Relaxed crystal structures

NaScF4 (I41/a), relaxed in r2SCAN:
{"group": "I4_1/a", "origin": 1, "cell": {"a": 5.227, "c": 10.343}, "sites": [["Na", "4a", 0, 0, 0], ["Sc", "4b", 0, 0, 0.5], ["F", "16f", 0.2726, 0.2702, 0.1051]]}

NaInF4 (P21/c), relaxed in r2SCAN:
{"group": "P2_1/c", "cell": {"a": 6.113, "b": 5.034, "c": 6.015, "beta": 111.28}, "sites": [["In", "2a", 0, 0, 0], ["Na", "2d", 0.5, 0, 0.5], ["F", "4e", -0.1396, 0.2722, 0.1821], ["F", "4e", 0.3107, 0.1917, 0.1323]]}

NaInF4 (I41/amd), relaxed in HSE06:
{"group": "I4_1/amd", "origin": 2, "cell": {"a": 5.311, "c": 10.322}, "sites": [["Na", "4a", 0, 0.75, 0.125], ["In", "4b", 0, 0.25, 0.375], ["F", "16f", 0.2732, 0, 0]]}

NaInF4 (P21/c), relaxed in HSE06:
{"group": "P2_1/c", "cell": {"a": 6.172, "b": 5.096, "c": 6.046, "beta": 111.27}, "sites": [["In", "2a", 0, 0, 0], ["Na", "2d", 0.5, 0, 0.5], ["F", "4e", -0.1312, 0.2793, 0.18], ["F", "4e", 0.3118, 0.1797, 0.1266]]}

LiInF4 (I41/a), relaxed in r2SCAN:
{"group": "I4_1/a", "origin": 1, "cell": {"a": 5.046, "c": 10.294}, "sites": [["Li", "4a", 0, 0, 0], ["In", "4b", 0, 0, 0.5], ["F", "16f", 0.2825, 0.1737, 0.0813]]}
